Relaxed structures from a DFT study of the bcc Mo(110) / 7.1 C atoms per nm² / bcc W(110) junction

They can include metastable forms and reference structures, such as a clean host or a free molecule. Learned potentials proposed many of the starting structures, and made any amorphous part.

The stack (C4Mo40W40), relaxed in r2SCAN under constraints:
84
Lattice="7.7401 0 0 2.58 7.2974 0 0 0 34" pbc="T T F"
Mo 3.87 0 6.5
Mo 1.29 0.912 6.5
Mo 6.45 1.824 6.5
Mo 3.87 2.737 6.5
Mo 1.29 3.649 6.5
Mo 6.45 4.561 6.5
Mo 3.87 5.473 6.5
Mo 9.03 6.385 6.5
Mo 0 0 8.722
Mo 5.16 0.912 8.722
Mo 2.58 1.824 8.722
Mo 7.74 2.737 8.722
Mo 5.16 3.649 8.722
Mo 2.58 4.561 8.722
Mo 7.74 5.473 8.722
Mo 5.16 6.385 8.722
Mo 1.31 0.901 10.916
Mo 6.428 1.845 10.918
Mo 3.886 2.745 10.945
Mo 9.024 3.672 10.922
Mo 9.014 6.372 10.944
Mo 6.451 7.283 10.949
Mo 6.452 4.556 10.987
Mo 3.876 5.465 10.957
Mo 7.659 0.116 13.012
Mo 2.497 1.949 13.067
Mo 5.083 0.844 13.213
Mo 7.768 2.72 13.177
Mo 5.19 3.577 13.204
Mo 7.803 5.387 13.237
Mo 2.673 4.571 13.256
Mo 5.205 6.301 13.339
C 3.316 0.708 14.428
C 3.423 6.24 14.416
Mo 6.511 1.781 15.333
Mo 9.248 6.374 15.379
Mo 1.489 0.613 15.577
Mo 3.996 2.341 15.63
Mo 1.458 3.443 15.584
Mo 6.651 4.28 15.593
Mo 6.707 6.807 15.837
Mo 4.109 4.96 15.859
C 7.357 0.597 16.726
C 2.162 5.049 16.758
W 5.54 0.436 17.928
W 8.088 2.196 17.901
W 2.911 1.252 17.997
W 5.535 3.133 17.975
W 8.127 4.947 17.953
W 5.527 5.841 18.029
W 2.982 6.601 18.085
W 3.002 3.848 18.169
W 6.827 1.256 20.236
W 6.827 3.986 20.244
W 6.836 6.73 20.248
W 1.661 0.343 20.266
W 4.266 2.141 20.273
W 1.642 3.063 20.286
W 4.266 4.886 20.305
W 9.389 5.806 20.269
W 5.538 0.33 22.505
W 2.957 1.244 22.507
W 8.111 2.156 22.512
W 5.542 3.064 22.507
W 2.957 3.979 22.512
W 8.112 4.895 22.511
W 5.541 5.808 22.51
W 2.956 6.719 22.509
W 1.667 0.332 24.76
W 6.827 1.244 24.76
W 4.247 2.156 24.76
W 1.667 3.069 24.76
W 6.827 3.981 24.76
W 4.247 4.893 24.76
W 9.407 5.805 24.76
W 6.827 6.717 24.76
W 5.537 0.332 27.006
W 2.957 1.244 27.006
W 8.117 2.156 27.006
W 5.537 3.069 27.006
W 2.957 3.981 27.006
W 8.117 4.893 27.006
W 5.537 5.805 27.006
W 2.957 6.717 27.006

The stack (C4Mo39W40), relaxed in r2SCAN under constraints:
83
Lattice="7.7401 0 0 2.58 7.2974 0 0 0 34" pbc="T T F"
Mo 3.87 0 6.5
Mo 1.29 0.912 6.5
Mo 6.45 1.824 6.5
Mo 3.87 2.737 6.5
Mo 1.29 3.649 6.5
Mo 6.45 4.561 6.5
Mo 3.87 5.473 6.5
Mo 9.03 6.385 6.5
Mo 0 0 8.722
Mo 5.16 0.912 8.722
Mo 2.58 1.824 8.722
Mo 7.74 2.737 8.722
Mo 5.16 3.649 8.722
Mo 2.58 4.561 8.722
Mo 7.74 5.473 8.722
Mo 5.16 6.385 8.722
Mo 6.443 1.833 10.916
Mo 3.865 2.734 10.937
Mo 1.289 3.644 10.941
Mo 3.876 5.48 10.943
Mo 9.031 6.378 10.923
Mo 1.306 0.91 10.957
Mo 6.453 4.569 10.952
Mo 6.442 7.292 10.964
Mo 7.697 0.081 13.075
Mo 5.176 0.84 13.102
Mo 5.168 3.612 13.118
Mo 2.558 4.634 13.136
Mo 2.608 1.839 13.247
Mo 7.774 2.751 13.194
Mo 7.755 5.469 13.218
Mo 5.122 6.282 13.337
C 3.422 6.085 14.561
C 4.266 2.187 14.67
Mo 6.255 2.069 15.307
Mo 4.029 0.064 15.509
Mo 1.271 0.709 15.477
C 3.032 2.078 15.49
Mo 1.365 3.537 15.484
Mo 3.997 4.269 15.487
Mo 6.661 4.632 15.518
Mo 9.284 6.277 15.528
C 7.197 0.851 16.555
W 2.792 1.714 17.667
W 7.908 2.569 17.728
W 5.379 6.26 17.744
W 5.415 0.78 17.775
W 5.36 3.544 17.823
W 7.939 5.353 17.776
W 2.75 4.413 17.859
W 2.88 7.025 17.994
W 4.084 2.581 20.033
W 1.492 3.495 20.04
W 6.656 4.409 20.031
W 6.651 7.158 20.027
W 1.52 0.782 20.067
W 6.665 1.673 20.055
W 4.099 5.308 20.088
W 9.216 6.229 20.085
W 5.367 0.767 22.295
W 2.793 1.681 22.292
W 7.946 2.59 22.294
W 5.373 3.495 22.295
W 2.791 4.409 22.294
W 7.945 5.323 22.293
W 5.373 6.236 22.291
W 2.791 7.149 22.3
W 1.499 0.763 24.545
W 6.659 1.675 24.545
W 4.079 2.588 24.545
W 1.499 3.5 24.545
W 6.659 4.412 24.545
W 4.079 5.324 24.545
W 9.239 6.236 24.545
W 6.659 7.149 24.545
W 5.369 0.763 26.791
W 2.789 1.675 26.791
W 7.949 2.588 26.791
W 5.369 3.5 26.791
W 2.789 4.412 26.791
W 7.949 5.324 26.791
W 5.369 6.236 26.791
W 2.789 7.149 26.791

One of the parted halves (C3Mo32), relaxed in r2SCAN with the first 16 atoms held:
35
Lattice="7.7401 0 0 2.58 7.2974 0 0 0 34" pbc="T T F"
Mo 3.87 0 6.5
Mo 1.29 0.912 6.5
Mo 6.45 1.824 6.5
Mo 3.87 2.737 6.5
Mo 1.29 3.649 6.5
Mo 6.45 4.561 6.5
Mo 3.87 5.473 6.5
Mo 9.03 6.385 6.5
Mo 0 0 8.722
Mo 5.16 0.912 8.722
Mo 2.58 1.824 8.722
Mo 7.74 2.737 8.722
Mo 5.16 3.649 8.722
Mo 2.58 4.561 8.722
Mo 7.74 5.473 8.722
Mo 5.16 6.385 8.722
Mo 6.42 1.803 10.871
Mo 9.029 3.65 10.93
Mo 3.899 5.497 10.871
Mo 3.87 0.001 10.968
Mo 1.286 0.919 10.99
Mo 3.864 2.745 10.99
Mo 6.454 4.554 10.989
Mo 9.033 6.38 10.989
Mo 7.739 0.002 13.082
Mo 5.146 0.906 13.104
Mo 7.583 2.627 13.071
Mo 5.159 3.651 13.078
Mo 2.734 4.676 13.071
Mo 5.172 6.396 13.104
Mo 2.48 1.962 13.353
Mo 7.836 5.34 13.351
C 9.029 3.651 14.061
C 3.473 0.56 14.455
C 6.843 6.743 14.454

One of the parted halves (CMo8W40), relaxed in r2SCAN with the first 16 atoms held:
49
Lattice="7.7401 0 0 2.58 7.2974 0 0 0 34" pbc="T T F"
W 1.638 0.356 24.743
W 6.798 1.268 24.743
W 4.218 2.18 24.743
W 1.638 3.093 24.743
W 6.798 4.005 24.743
W 4.218 4.917 24.743
W 9.378 5.829 24.743
W 6.798 6.741 24.743
W 5.508 0.356 26.989
W 2.928 1.268 26.989
W 8.088 2.18 26.989
W 5.508 3.093 26.989
W 2.928 4.005 26.989
W 8.088 4.917 26.989
W 5.508 5.829 26.989
W 2.928 6.741 26.989
C 2.929 4.004 14.697
Mo 1.638 0.355 15.849
Mo 4.187 2.227 15.764
Mo 1.618 3.073 15.833
Mo 4.239 4.935 15.833
Mo 9.41 5.781 15.763
Mo 6.793 1.261 15.863
Mo 6.799 4.004 15.854
Mo 6.804 6.748 15.863
W 5.508 0.356 17.969
W 2.921 1.276 17.98
W 8.056 2.157 18.031
W 5.502 3.101 17.977
W 2.928 4.005 18.017
W 8.094 4.908 17.977
W 5.541 5.852 18.031
W 2.936 6.733 17.98
W 6.798 1.268 20.244
W 4.22 2.178 20.245
W 9.377 5.832 20.245
W 6.799 6.741 20.244
W 1.638 0.356 20.257
W 1.634 3.09 20.25
W 6.798 4.005 20.257
W 4.222 4.919 20.25
W 5.508 0.356 22.5
W 2.929 1.268 22.49
W 8.088 2.18 22.494
W 5.508 3.092 22.49
W 2.928 4.005 22.496
W 8.089 4.917 22.49
W 5.508 5.829 22.494
W 2.928 6.741 22.49

One of the parted halves (CMo32), relaxed in r2SCAN with the first 16 atoms held:
33
Lattice="7.7401 0 0 2.58 7.2974 0 0 0 34" pbc="T T F"
Mo 3.87 0 6.5
Mo 1.29 0.912 6.5
Mo 6.45 1.824 6.5
Mo 3.87 2.737 6.5
Mo 1.29 3.649 6.5
Mo 6.45 4.561 6.5
Mo 3.87 5.473 6.5
Mo 9.03 6.385 6.5
Mo 0 0 8.722
Mo 5.16 0.912 8.722
Mo 2.58 1.824 8.722
Mo 7.74 2.737 8.722
Mo 5.16 3.649 8.722
Mo 2.58 4.561 8.722
Mo 7.74 5.473 8.722
Mo 5.16 6.385 8.722
Mo 1.236 0.87 10.902
Mo 3.87 2.736 10.904
Mo 6.504 4.602 10.902
Mo 3.861 0.019 10.966
Mo 6.436 1.84 10.97
Mo 1.304 3.632 10.97
Mo 3.879 5.454 10.965
Mo 9.03 6.385 10.98
Mo 2.41 1.698 13.097
Mo 7.74 2.737 13.076
Mo 5.33 3.775 13.097
Mo 7.785 5.512 13.08
Mo 5.16 6.386 13.085
Mo 10.275 7.259 13.08
Mo 5.067 1.037 13.162
Mo 2.675 4.436 13.163
C 3.87 2.736 13.989

One of the parted halves (C3Mo8W40), relaxed in r2SCAN with the first 16 atoms held:
51
Lattice="7.7401 0 0 2.58 7.2974 0 0 0 34" pbc="T T F"
W 1.638 0.356 24.743
W 6.798 1.268 24.743
W 4.218 2.18 24.743
W 1.638 3.093 24.743
W 6.798 4.005 24.743
W 4.218 4.917 24.743
W 9.378 5.829 24.743
W 6.798 6.741 24.743
W 5.508 0.356 26.989
W 2.928 1.268 26.989
W 8.088 2.18 26.989
W 5.508 3.093 26.989
W 2.928 4.005 26.989
W 8.088 4.917 26.989
W 5.508 5.829 26.989
W 2.928 6.741 26.989
C 8.264 1.972 14.662
C 5.339 6.105 14.655
Mo 1.585 0.337 15.442
C 5.482 3.077 15.593
Mo 7.102 4.179 15.568
Mo 6.752 1.359 15.835
Mo 1.655 3.133 15.839
Mo 4.303 4.849 15.823
Mo 9.504 5.914 15.826
Mo 6.835 6.719 15.834
Mo 3.907 1.952 15.854
W 5.513 3.093 17.939
W 2.936 6.744 17.949
W 2.892 1.239 18.039
W 8.096 2.179 17.989
W 8.113 4.928 17.967
W 5.513 5.831 17.987
W 5.506 0.358 18.05
W 2.939 4.001 18.052
W 6.79 1.27 20.237
W 6.801 4.005 20.229
W 4.22 4.906 20.239
W 1.63 0.348 20.257
W 4.219 2.178 20.269
W 1.64 3.1 20.251
W 9.384 5.831 20.263
W 6.808 6.737 20.251
W 5.51 0.357 22.495
W 2.926 1.265 22.489
W 8.086 2.184 22.498
W 5.511 3.092 22.487
W 2.931 4.005 22.495
W 8.09 4.917 22.492
W 5.512 5.824 22.498
W 2.93 6.741 22.484

One of the parted halves (C2Mo32), relaxed in r2SCAN with the first 16 atoms held:
34
Lattice="7.7401 0 0 2.58 7.2974 0 0 0 34" pbc="T T F"
Mo 3.87 0 6.5
Mo 1.29 0.912 6.5
Mo 6.45 1.824 6.5
Mo 3.87 2.737 6.5
Mo 1.29 3.649 6.5
Mo 6.45 4.561 6.5
Mo 3.87 5.473 6.5
Mo 9.03 6.385 6.5
Mo 0 0 8.722
Mo 5.16 0.912 8.722
Mo 2.58 1.824 8.722
Mo 7.74 2.737 8.722
Mo 5.16 3.649 8.722
Mo 2.58 4.561 8.722
Mo 7.74 5.473 8.722
Mo 5.16 6.385 8.722
Mo 1.292 0.911 10.918
Mo 3.906 2.768 10.872
Mo 8.992 6.362 10.874
Mo 3.868 0.013 10.973
Mo 6.457 1.81 10.994
Mo 1.296 3.636 10.991
Mo 6.449 4.564 10.956
Mo 3.856 5.478 10.971
Mo 5.198 0.918 13.078
Mo 2.817 1.959 13.109
Mo 2.562 4.527 13.081
Mo 7.677 5.397 13.148
Mo 5.05 6.532 13.133
Mo 10.117 7.115 13.111
Mo 5.25 3.691 13.151
Mo 7.908 2.499 13.29
C 1.337 0.846 13.945
C 6.869 3.97 14.242

One of the parted halves (C2Mo8W40), relaxed in r2SCAN with the first 16 atoms held:
50
Lattice="7.7401 0 0 2.58 7.2974 0 0 0 34" pbc="T T F"
W 1.638 0.356 24.743
W 6.798 1.268 24.743
W 4.218 2.18 24.743
W 1.638 3.093 24.743
W 6.798 4.005 24.743
W 4.218 4.917 24.743
W 9.378 5.829 24.743
W 6.798 6.741 24.743
W 5.508 0.356 26.989
W 2.928 1.268 26.989
W 8.088 2.18 26.989
W 5.508 3.093 26.989
W 2.928 4.005 26.989
W 8.088 4.917 26.989
W 5.508 5.829 26.989
W 2.928 6.741 26.989
C 5.652 0.151 14.682
C 2.838 4.134 14.684
Mo 9.393 5.809 15.571
Mo 4.208 2.195 15.677
Mo 1.619 0.341 15.847
Mo 6.79 1.286 15.846
Mo 1.642 3.061 15.849
Mo 6.819 4.019 15.847
Mo 6.786 6.752 15.849
Mo 4.245 4.907 15.852
W 5.509 0.355 17.992
W 2.925 1.266 17.973
W 5.512 3.095 17.973
W 2.927 4.005 17.995
W 8.087 4.913 17.967
W 2.931 6.742 17.967
W 8.086 2.179 18.062
W 5.511 5.831 18.063
W 6.801 1.271 20.248
W 4.219 2.18 20.236
W 1.636 3.089 20.247
W 4.222 4.918 20.248
W 9.378 5.829 20.235
W 6.795 6.74 20.248
W 1.636 0.355 20.26
W 6.8 4.006 20.26
W 5.508 0.357 22.498
W 2.929 1.268 22.488
W 8.088 2.18 22.493
W 5.508 3.093 22.488
W 2.929 4.004 22.498
W 8.09 4.918 22.486
W 5.508 5.829 22.493
W 2.927 6.74 22.486

One of the parted halves (C2Mo32), relaxed in r2SCAN with the first 16 atoms held:
34
Lattice="7.7401 0 0 2.58 7.2974 0 0 0 34" pbc="T T F"
Mo 3.87 0 6.5
Mo 1.29 0.912 6.5
Mo 6.45 1.824 6.5
Mo 3.87 2.737 6.5
Mo 1.29 3.649 6.5
Mo 6.45 4.561 6.5
Mo 3.87 5.473 6.5
Mo 9.03 6.385 6.5
Mo 0 0 8.722
Mo 5.16 0.912 8.722
Mo 2.58 1.824 8.722
Mo 7.74 2.737 8.722
Mo 5.16 3.649 8.722
Mo 2.58 4.561 8.722
Mo 7.74 5.473 8.722
Mo 5.16 6.385 8.722
Mo 3.832 2.714 10.873
Mo 6.453 4.56 10.918
Mo 9.067 6.417 10.872
Mo 1.289 0.916 10.957
Mo 6.436 1.83 10.971
Mo 9.028 3.663 10.972
Mo 3.878 5.459 10.994
Mo 6.456 7.285 10.991
Mo 5.143 0.88 13.081
Mo 2.517 1.751 13.149
Mo 7.63 2.885 13.133
Mo 4.957 3.467 13.11
Mo 2.618 4.569 13.077
Mo 7.977 5.609 13.109
Mo 0.091 0.043 13.15
Mo 5.328 6.149 13.29
C 6.497 4.496 13.945
C 1.709 0.323 14.242

One of the parted halves (C2Mo8W40), relaxed in r2SCAN with the first 16 atoms held:
50
Lattice="7.7401 0 0 2.58 7.2974 0 0 0 34" pbc="T T F"
W 1.638 0.356 24.743
W 6.798 1.268 24.743
W 4.218 2.18 24.743
W 1.638 3.093 24.743
W 6.798 4.005 24.743
W 4.218 4.917 24.743
W 9.378 5.829 24.743
W 6.798 6.741 24.743
W 5.508 0.356 26.989
W 2.928 1.268 26.989
W 8.088 2.18 26.989
W 5.508 3.093 26.989
W 2.928 4.005 26.989
W 8.088 4.917 26.989
W 5.508 5.829 26.989
W 2.928 6.741 26.989
C 8.017 2.283 14.687
C 5.671 5.598 14.683
Mo 6.822 3.973 15.571
Mo 1.62 0.383 15.677
Mo 4.239 2.196 15.847
Mo 4.21 4.929 15.848
Mo 9.358 5.815 15.847
Mo 6.788 6.755 15.846
Mo 6.798 1.234 15.85
Mo 1.669 3.086 15.853
W 2.932 1.272 17.973
W 8.087 2.183 17.996
W 5.507 3.09 17.967
W 8.091 4.918 17.967
W 5.509 5.83 17.992
W 2.924 6.74 17.973
W 5.505 0.355 18.062
W 2.931 4.009 18.063
W 1.638 0.356 20.236
W 6.796 1.265 20.247
W 1.642 3.094 20.248
W 6.798 4.006 20.236
W 4.215 4.916 20.248
W 6.8 6.745 20.248
W 4.22 2.183 20.26
W 9.376 5.829 20.26
W 5.508 0.356 22.493
W 2.928 1.269 22.488
W 8.089 2.18 22.498
W 5.51 3.094 22.487
W 2.928 4.005 22.493
W 8.086 4.916 22.486
W 5.507 5.831 22.498
W 2.929 6.742 22.488

One of the parted halves (C3Mo32), relaxed in r2SCAN with the first 16 atoms held:
35
Lattice="7.7401 0 0 2.58 7.2974 0 0 0 34" pbc="T T F"
Mo 3.87 0 6.5
Mo 1.29 0.912 6.5
Mo 6.45 1.824 6.5
Mo 3.87 2.737 6.5
Mo 1.29 3.649 6.5
Mo 6.45 4.561 6.5
Mo 3.87 5.473 6.5
Mo 9.03 6.385 6.5
Mo 0 0 8.722
Mo 5.16 0.912 8.722
Mo 2.58 1.824 8.722
Mo 7.74 2.737 8.722
Mo 5.16 3.649 8.722
Mo 2.58 4.561 8.722
Mo 7.74 5.473 8.722
Mo 5.16 6.385 8.722
Mo 3.897 0.02 10.893
Mo 8.979 3.627 10.873
Mo 3.864 5.455 10.948
Mo 9.079 6.424 10.917
Mo 1.297 0.903 10.999
Mo 6.441 1.828 10.957
Mo 3.842 2.727 10.965
Mo 6.448 4.569 11.014
Mo 2.499 1.722 13.086
Mo 2.341 4.387 13.118
Mo 8.062 5.734 13.094
Mo 5.411 6.401 13.129
Mo 5.211 1 13.174
Mo 7.616 2.767 13.189
Mo 4.751 3.677 13.271
C 6.513 4.548 13.356
Mo 2.777 7.134 13.376
C 3.823 5.465 14.016
C 6.848 1.304 14.26

One of the parted halves (CMo8W40), relaxed in r2SCAN with the first 16 atoms held:
49
Lattice="7.7401 0 0 2.58 7.2974 0 0 0 34" pbc="T T F"
W 1.638 0.356 24.743
W 6.798 1.268 24.743
W 4.218 2.18 24.743
W 1.638 3.093 24.743
W 6.798 4.005 24.743
W 4.218 4.917 24.743
W 9.378 5.829 24.743
W 6.798 6.741 24.743
W 5.508 0.356 26.989
W 2.928 1.268 26.989
W 8.088 2.18 26.989
W 5.508 3.093 26.989
W 2.928 4.005 26.989
W 8.088 4.917 26.989
W 5.508 5.829 26.989
W 2.928 6.741 26.989
C 8.09 4.915 14.698
Mo 6.799 1.268 15.85
Mo 1.607 3.142 15.763
Mo 6.777 3.985 15.833
Mo 9.401 5.85 15.834
Mo 6.831 6.692 15.763
Mo 1.645 0.363 15.863
Mo 4.213 2.173 15.863
Mo 4.218 4.917 15.854
W 5.516 0.348 17.98
W 2.929 1.268 17.969
W 8.081 2.189 17.98
W 5.476 3.069 18.031
W 2.923 4.014 17.978
W 8.089 4.917 18.018
W 5.515 5.82 17.978
W 2.961 6.765 18.031
W 1.639 0.356 20.244
W 4.218 2.181 20.244
W 1.64 3.09 20.245
W 6.797 6.744 20.245
W 6.799 1.268 20.257
W 6.794 4.003 20.25
W 4.218 4.917 20.257
W 9.383 5.831 20.25
W 5.508 0.356 22.49
W 2.928 1.268 22.5
W 8.089 2.18 22.49
W 5.508 3.092 22.494
W 2.928 4.005 22.491
W 8.088 4.917 22.496
W 5.509 5.829 22.491
W 2.928 6.742 22.494

One of the parted halves (CMo32), relaxed in r2SCAN with the first 16 atoms held:
33
Lattice="7.7401 0 0 2.58 7.2974 0 0 0 34" pbc="T T F"
Mo 3.87 0 6.5
Mo 1.29 0.912 6.5
Mo 6.45 1.824 6.5
Mo 3.87 2.737 6.5
Mo 1.29 3.649 6.5
Mo 6.45 4.561 6.5
Mo 3.87 5.473 6.5
Mo 9.03 6.385 6.5
Mo 0 0 8.722
Mo 5.16 0.912 8.722
Mo 2.58 1.824 8.722
Mo 7.74 2.737 8.722
Mo 5.16 3.649 8.722
Mo 2.58 4.561 8.722
Mo 7.74 5.473 8.722
Mo 5.16 6.385 8.722
Mo 3.816 2.695 10.902
Mo 6.45 4.561 10.904
Mo 9.084 6.427 10.902
Mo 1.29 0.912 10.98
Mo 6.441 1.843 10.966
Mo 9.016 3.665 10.97
Mo 3.884 5.457 10.97
Mo 6.46 7.278 10.965
Mo 0.046 0.039 13.08
Mo 5.16 0.912 13.085
Mo 2.535 1.785 13.08
Mo 4.991 3.523 13.097
Mo 2.58 4.562 13.076
Mo 7.91 5.599 13.097
Mo 7.647 2.861 13.163
Mo 5.254 6.261 13.163
C 6.451 4.56 13.991

One of the parted halves (C3Mo8W40), relaxed in r2SCAN with the first 16 atoms held:
51
Lattice="7.7401 0 0 2.58 7.2974 0 0 0 34" pbc="T T F"
W 1.638 0.356 24.743
W 6.798 1.268 24.743
W 4.218 2.18 24.743
W 1.638 3.093 24.743
W 6.798 4.005 24.743
W 4.218 4.917 24.743
W 9.378 5.829 24.743
W 6.798 6.741 24.743
W 5.508 0.356 26.989
W 2.928 1.268 26.989
W 8.088 2.18 26.989
W 5.508 3.093 26.989
W 2.928 4.005 26.989
W 8.088 4.917 26.989
W 5.508 5.829 26.989
W 2.928 6.741 26.989
C 2.754 1.549 14.656
C 8.259 4.713 14.662
Mo 1.581 3.077 15.444
C 5.478 5.817 15.595
Mo 7.098 6.919 15.567
Mo 1.718 0.291 15.823
Mo 6.921 1.356 15.827
Mo 4.251 2.161 15.834
Mo 6.748 4.098 15.835
Mo 9.392 5.873 15.839
Mo 3.903 4.691 15.854
W 8.093 2.185 17.949
W 5.511 5.832 17.938
W 5.53 0.369 17.967
W 2.93 1.272 17.987
W 2.889 3.977 18.039
W 8.093 4.918 17.989
W 5.503 3.096 18.05
W 2.937 6.739 18.053
W 1.638 0.346 20.239
W 6.789 4.008 20.237
W 6.8 6.743 20.229
W 6.803 1.271 20.263
W 4.227 2.177 20.251
W 1.629 3.086 20.257
W 4.218 4.916 20.269
W 9.378 5.837 20.251
W 5.509 0.357 22.492
W 2.931 1.264 22.498
W 8.089 2.181 22.484
W 5.509 3.094 22.495
W 2.925 4.003 22.489
W 8.085 4.921 22.497
W 5.51 5.829 22.487
W 2.93 6.742 22.495

One of the parted halves (CMo40), relaxed in r2SCAN with the first 16 atoms held:
41
Lattice="7.7401 0 0 2.58 7.2974 0 0 0 34" pbc="T T F"
Mo 3.87 0 6.5
Mo 1.29 0.912 6.5
Mo 6.45 1.824 6.5
Mo 3.87 2.737 6.5
Mo 1.29 3.649 6.5
Mo 6.45 4.561 6.5
Mo 3.87 5.473 6.5
Mo 9.03 6.385 6.5
Mo 0 0 8.722
Mo 5.16 0.912 8.722
Mo 2.58 1.824 8.722
Mo 7.74 2.737 8.722
Mo 5.16 3.649 8.722
Mo 2.58 4.561 8.722
Mo 7.74 5.473 8.722
Mo 5.16 6.385 8.722
Mo 3.87 2.737 10.931
Mo 3.877 5.477 10.939
Mo 9.03 6.385 10.93
Mo 6.442 7.293 10.939
Mo 1.289 0.914 10.951
Mo 6.455 1.829 10.953
Mo 9.024 3.643 10.953
Mo 6.451 4.559 10.951
Mo 5.112 0.876 13.121
Mo 2.63 4.599 13.121
Mo 7.732 0.018 13.201
Mo 2.568 1.839 13.203
Mo 7.741 2.737 13.172
Mo 5.173 3.634 13.203
Mo 7.75 5.456 13.201
Mo 5.161 6.386 13.194
Mo 1.217 1.002 15.328
Mo 6.175 1.628 15.33
Mo 3.871 2.734 15.303
Mo 1.566 3.846 15.33
Mo 6.523 4.471 15.327
Mo 3.944 5.53 15.328
Mo 9.029 6.386 15.307
Mo 6.375 7.239 15.328
C 7.74 2.738 15.848

One of the parted halves (C3W40), relaxed in r2SCAN with the first 16 atoms held:
43
Lattice="7.7401 0 0 2.58 7.2974 0 0 0 34" pbc="T T F"
W 1.638 0.356 24.743
W 6.798 1.268 24.743
W 4.218 2.18 24.743
W 1.638 3.093 24.743
W 6.798 4.005 24.743
W 4.218 4.917 24.743
W 9.378 5.829 24.743
W 6.798 6.741 24.743
W 5.508 0.356 26.989
W 2.928 1.268 26.989
W 8.088 2.18 26.989
W 5.508 3.093 26.989
W 2.928 4.005 26.989
W 8.088 4.917 26.989
W 5.508 5.829 26.989
W 2.928 6.741 26.989
C 7.192 0.71 16.681
C 6.402 1.827 16.681
C 4.216 4.918 16.963
W 5.438 3.189 17.832
W 2.997 6.645 17.833
W 5.5 0.354 18.04
W 8.094 2.182 18.04
W 2.927 1.267 18.099
W 2.844 3.945 18.079
W 8.088 4.917 18.1
W 5.591 5.888 18.079
W 1.637 0.352 20.218
W 6.798 1.268 20.204
W 4.219 2.184 20.218
W 6.792 4.005 20.218
W 4.218 4.917 20.25
W 9.384 5.829 20.218
W 1.615 3.077 20.31
W 6.821 6.757 20.31
W 5.509 0.355 22.492
W 2.928 1.268 22.51
W 8.087 2.181 22.492
W 5.509 3.09 22.481
W 2.926 4.003 22.491
W 8.088 4.917 22.51
W 5.51 5.831 22.491
W 2.927 6.744 22.481

One of the parted halves (C2Mo40), relaxed in r2SCAN with the first 16 atoms held:
42
Lattice="7.7401 0 0 2.58 7.2974 0 0 0 34" pbc="T T F"
Mo 3.87 0 6.5
Mo 1.29 0.912 6.5
Mo 6.45 1.824 6.5
Mo 3.87 2.737 6.5
Mo 1.29 3.649 6.5
Mo 6.45 4.561 6.5
Mo 3.87 5.473 6.5
Mo 9.03 6.385 6.5
Mo 0 0 8.722
Mo 5.16 0.912 8.722
Mo 2.58 1.824 8.722
Mo 7.74 2.737 8.722
Mo 5.16 3.649 8.722
Mo 2.58 4.561 8.722
Mo 7.74 5.473 8.722
Mo 5.16 6.385 8.722
Mo 6.453 1.826 10.937
Mo 3.867 2.739 10.93
Mo 9.027 3.648 10.936
Mo 6.453 4.556 10.949
Mo 9.028 6.387 10.929
Mo 1.289 0.912 10.955
Mo 3.877 5.477 10.954
Mo 6.445 7.293 10.953
Mo 5.193 0.943 13.093
Mo 2.541 4.541 13.095
Mo 2.588 1.812 13.222
Mo 7.74 2.738 13.184
Mo 5.15 3.654 13.2
Mo 7.737 5.483 13.2
Mo 5.161 6.383 13.156
Mo 2.585 7.283 13.223
Mo 4.141 0.156 15.334
Mo 3.84 2.703 15.299
Mo 6.355 4.685 15.322
Mo 3.63 5.269 15.336
Mo 9.069 6.401 15.298
Mo 6.547 1.872 15.393
Mo 8.956 3.572 15.391
Mo 1.458 0.675 15.487
C 5.214 6.308 16.059
C 8.179 2.117 16.476

One of the parted halves (CMo40), relaxed in r2SCAN with the first 16 atoms held:
41
Lattice="7.7401 0 0 2.58 7.2974 0 0 0 34" pbc="T T F"
Mo 3.87 0 6.5
Mo 1.29 0.912 6.5
Mo 6.45 1.824 6.5
Mo 3.87 2.737 6.5
Mo 1.29 3.649 6.5
Mo 6.45 4.561 6.5
Mo 3.87 5.473 6.5
Mo 9.03 6.385 6.5
Mo 0 0 8.722
Mo 5.16 0.912 8.722
Mo 2.58 1.824 8.722
Mo 7.74 2.737 8.722
Mo 5.16 3.649 8.722
Mo 2.58 4.561 8.722
Mo 7.74 5.473 8.722
Mo 5.16 6.385 8.722
Mo 3.87 0 10.931
Mo 3.878 2.741 10.939
Mo 1.29 3.648 10.93
Mo 6.443 4.556 10.939
Mo 1.285 0.907 10.953
Mo 6.451 1.822 10.951
Mo 3.868 5.474 10.95
Mo 9.036 6.39 10.953
Mo 2.63 1.862 13.121
Mo 7.691 5.435 13.121
Mo 0 0 13.171
Mo 5.172 0.897 13.203
Mo 7.749 2.718 13.201
Mo 5.16 3.649 13.194
Mo 2.571 4.578 13.201
Mo 5.148 6.399 13.203
Mo 3.87 0 15.302
Mo 1.563 1.109 15.331
Mo 6.522 1.732 15.328
Mo 3.945 2.793 15.328
Mo 1.29 3.647 15.307
Mo 6.376 4.504 15.328
Mo 3.797 5.563 15.328
Mo 8.757 6.187 15.331
C 2.58 7.296 15.856

One of the parted halves (C3W40), relaxed in r2SCAN with the first 16 atoms held:
43
Lattice="7.7401 0 0 2.58 7.2974 0 0 0 34" pbc="T T F"
W 1.638 0.356 24.743
W 6.798 1.268 24.743
W 4.218 2.18 24.743
W 1.638 3.093 24.743
W 6.798 4.005 24.743
W 4.218 4.917 24.743
W 9.378 5.829 24.743
W 6.798 6.741 24.743
W 5.508 0.356 26.989
W 2.928 1.268 26.989
W 8.088 2.18 26.989
W 5.508 3.093 26.989
W 2.928 4.005 26.989
W 8.088 4.917 26.989
W 5.508 5.829 26.989
W 2.928 6.741 26.989
C 7.194 0.706 16.68
C 6.404 1.823 16.679
C 4.22 4.912 16.961
W 5.44 3.186 17.831
W 2.999 6.642 17.832
W 5.501 0.351 18.039
W 8.096 2.179 18.039
W 2.928 1.265 18.098
W 2.846 3.942 18.078
W 8.089 4.914 18.099
W 5.592 5.885 18.078
W 1.638 0.35 20.218
W 6.799 1.266 20.202
W 4.221 2.183 20.217
W 6.793 4.003 20.218
W 4.219 4.915 20.25
W 9.385 5.827 20.218
W 1.616 3.074 20.309
W 6.822 6.755 20.309
W 5.51 0.354 22.492
W 2.929 1.267 22.51
W 8.088 2.18 22.492
W 5.51 3.089 22.481
W 2.926 4.002 22.491
W 8.089 4.916 22.51
W 5.511 5.83 22.491
W 2.927 6.743 22.481
